Relaxed structures: monolayer PtSe2 on 1T-TaS2

The learned potential PET-MAD placed the sheet on the contact. DFT then relaxed the sheet and the contact's outer planes.

The sheet on a slab of the contact (Pt13S64Se26Ta32), relaxed in r2SCAN+rVV10:
135
Lattice="-3.6844 12.7633 0 -9.2111 -9.5725 0 0 0 29.2236" pbc="T T F"
S -8.751 -7.711 7.146
S -6.448 -5.318 7.146
S -9.672 -4.52 7.146
S -4.145 -2.925 7.146
S -7.369 -2.127 7.146
S -10.593 -1.329 7.146
S -1.842 -0.532 7.146
S -5.066 0.266 7.146
S -8.29 1.064 7.146
S -11.514 1.861 7.146
S -2.763 2.659 7.146
S -5.987 3.457 7.146
S -9.211 4.254 7.146
S -3.684 5.85 7.146
S -6.908 6.647 7.146
S -4.606 9.041 7.146
Ta -8.29 -5.85 8.687
Ta -5.987 -3.457 8.687
Ta -9.211 -2.659 8.687
Ta -3.684 -1.064 8.687
Ta -6.908 -0.266 8.687
Ta -10.132 0.532 8.687
Ta -1.382 1.329 8.687
Ta -4.606 2.127 8.687
Ta -7.829 2.925 8.687
Ta -11.053 3.723 8.687
Ta -2.303 4.52 8.687
Ta -5.527 5.318 8.687
Ta -8.751 6.116 8.687
Ta -3.224 7.711 8.687
Ta -6.448 8.509 8.687
Ta -4.145 10.902 8.687
S -6.908 -7.179 10.222
S -4.606 -4.786 10.222
S -7.829 -3.988 10.222
S -2.303 -2.393 10.222
S -5.527 -1.595 10.222
S -8.751 -0.798 10.222
S 0 0 10.222
S -3.224 0.798 10.222
S -6.448 1.595 10.222
S -9.672 2.393 10.222
S -0.921 3.191 10.222
S -4.145 3.989 10.222
S -7.369 4.786 10.222
S -1.842 6.382 10.222
S -5.066 7.179 10.222
S -2.763 9.572 10.222
S -8.761 -7.679 13.081
S -6.515 -5.307 13.134
S -9.661 -4.523 13.086
S -7.417 -2.164 13.136
S -10.565 -1.336 13.125
S -11.513 1.89 13.12
S -9.263 4.279 13.149
S -4.165 -2.934 13.237
S -1.809 -0.51 13.177
S -5.069 0.225 13.234
S -8.325 1.036 13.151
S -2.718 2.672 13.15
S -5.981 3.461 13.24
S -3.622 5.87 13.182
S -6.922 6.686 13.228
S -4.552 9.067 13.207
Ta -8.403 -5.866 14.72
Ta -6.142 -3.503 14.73
Ta -9.295 -2.748 14.719
Ta -3.535 -1.103 14.71
Ta -7.026 -0.381 14.7
Ta -10.28 0.507 14.691
Ta -1.266 1.383 14.727
Ta -4.464 2.093 14.668
Ta -7.971 2.893 14.654
Ta -11.221 3.764 14.694
Ta -2.145 4.52 14.728
Ta -5.43 5.428 14.668
Ta -8.912 6.158 14.696
Ta -3.085 7.746 14.744
Ta -6.334 8.605 14.716
Ta -4.061 10.986 14.745
S -6.466 1.592 16.094
S -7.376 4.798 16.093
S -4.596 -4.775 16.18
S -5.528 -1.599 16.182
S -8.806 -0.802 16.229
S -3.204 0.791 16.249
S -9.722 2.411 16.197
S -4.144 3.98 16.177
S -6.94 -7.174 16.259
S -7.868 -4.005 16.3
S -1.864 6.359 16.334
S -5.032 7.191 16.254
S -2.788 9.586 16.33
S -5.941 10.385 16.319
S -0.018 0.024 16.355
S -0.939 3.18 16.358
Se -9.548 -4.829 19.453
Se -5.864 -4.841 19.457
Se -11.391 -1.628 19.466
Se -7.69 -1.642 19.45
Se -4.005 -1.639 19.468
Se -9.542 1.54 19.479
Se -5.845 1.552 19.475
Se -2.168 1.551 19.476
Se -11.395 4.723 19.477
Se -7.709 4.736 19.482
Se -4.021 4.757 19.475
Se -5.871 7.943 19.481
Se -4.021 11.12 19.484
Pt -7.706 -5.898 20.779
Pt -9.542 -2.701 20.772
Pt -5.857 -2.707 20.778
Pt -11.386 0.486 20.802
Pt -7.694 0.482 20.789
Pt -4.011 0.487 20.798
Pt -0.335 0.484 20.807
Pt -9.546 3.67 20.803
Pt -5.858 3.68 20.8
Pt -2.174 3.683 20.787
Pt -7.709 6.868 20.797
Pt -4.021 6.877 20.796
Pt -5.862 10.062 20.808
Se -9.546 -6.952 22.118
Se -7.703 -3.769 22.099
Se -4.027 -3.769 22.123
Se -9.535 -0.583 22.115
Se -5.853 -0.587 22.115
Se -2.177 -0.576 22.138
Se -11.388 2.611 22.135
Se -7.697 2.605 22.123
Se -4.011 2.618 22.122
Se -9.556 5.803 22.119
Se -5.862 5.811 22.124
Se -2.169 5.815 22.109
Se -4.017 8.999 22.133
